Relaxed crystal structures

MnO (R-3m), relaxed in r2SCAN+U:
{"group": "R-3m", "cell": {"a": 3.128, "c": 77.899}, "sites": [["Mn", "6c", 0, 0, 0.317], ["Mn", "6c", 0, 0, 0.2827], ["Mn", "6c", 0, 0, 0.4166], ["Mn", "6c", 0, 0, 0.4509], ["Mn", "6c", 0, 0, 0.1831], ["O", "3a", 0, 0, 0], ["O", "3b", 0, 0, 0.5], ["O", "6c", 0, 0, 0.3668], ["O", "6c", 0, 0, 0.0669], ["O", "6c", 0, 0, 0.2329], ["O", "6c", 0, 0, 0.1339]]}
